Crystal record: CaNiPt3S7O (R3m)

CaNiPt3S7O was modelled from CaNiPt3O8 (R-3m; itself a constructed crystal) by replacing 87.5% of the O by S in an ordered pattern.

How was it computed?
HSE06: hybrid DFT (our DFT code), gave the structure
r2SCAN: meta-GGA DFT (our DFT code), relaxed for itself
revM06: hybrid DFT (VASP), at the HSE06 geometry

Computing times, on virtual CPUs of a shared AMD EPYC server
Method | k-points | One run
HSE06 (our DFT code) | 3×3×3 | 2.1 min on 2 CPUs
r2SCAN (our DFT code) | 5×5×5 | 3.9 min on 1 CPU
revM06 (VASP) | 3×3×3 | not given
PBEsol+DMFT (w2dynamics) | 6×6×6 | not given
One run is the wall time to compute the 13-atom cell from scratch, at fixed geometry with those k-points, plus any analysis of its bands, orbitals and charges, which differs between methods. Semilocal runs correct the energies, forces and stresses of HSE06 (our DFT code) for a coarse k-mesh, and a single run's time leaves them out. DMFT's k-points and times are for primitive cells, which can have fewer atoms, and one run covers its bands and all the iterations of its loop.

The revM06 k-mesh misses a band edge, which was reached by a step of 0.36 eV along the r2SCAN bands. Spin-orbit coupling is left out of the properties listed below, though the crystal holds Pt. The formation energy's elemental references include the S8 molecule. revM06 is a global hybrid meta-GGA of the Minnesota family, with many parameters that were fitted to molecules. revM06 typically makes a semiconductor's gap 1.3 eV too wide. The HSE06 k-mesh is coarse, which can put its gap about 0.05 eV off. Bulk CaNiPt3S7O was computed with parallel spins. At its relaxed geometry under PBEsol, the lower of two antiparallel starts ends about 45 meV per magnetic atom lower, so the moment, gap and stability given are not the ground state's. That test may not hold for HSE06, which finds much larger moments.

Where are the atoms?
The crystal is trigonal, R3m (No. 160, hexagonal axes), with a = 6.934 Å, c = 19.886 Å. Its sites are S 3a (0, 0, 0.7816), 9b (1/2, 0.0000, 0.2327), 9b (0.1646, 0.3292, 0.1020); O 3a (0, 0, 0.2109); Ca 3a (0, 0, 0.9993); Ni 3a (0, 0, 0.5001); Pt 9b (0.3250, 0.1625, 0.1680).

What does the calculation predict?
Method | Band gap (eV) | Formation energy (eV/atom) | Spin moment per atom (μB) | Volume per atom (Å³)
HSE06 | 1.56 | −0.764 | 0.15 | 21.23
r2SCAN | 0.53 | −0.749 | 0.15 | 21.07
revM06 | 3.29 | n/a | 0.15 | n/a

Dynamical mean-field theory (PBEsol+DMFT in w2dynamics; U = 8.9 eV and J = 0.93 eV on Ni d; a static U of 8 eV on O p and 3 eV on S p) describes the paramagnet at 600 K. Such results depend on U and J, and a gap is typically 0.6 eV off. The paramagnet is an insulator, whose states are 31% Ni d just below the gap and 0% just above. It has a gap of about 0.8 eV and unscreened d moments of up to 1.8 μB.

What is known of its stability?
At 0 K, PBEsol in our DFT code finds no imaginary vibration at the zone centre. Its HSE06 energy of mixing from CaNiPt3O8 and CaNiPt3S8 in the R-3m structure is +72 meV/atom.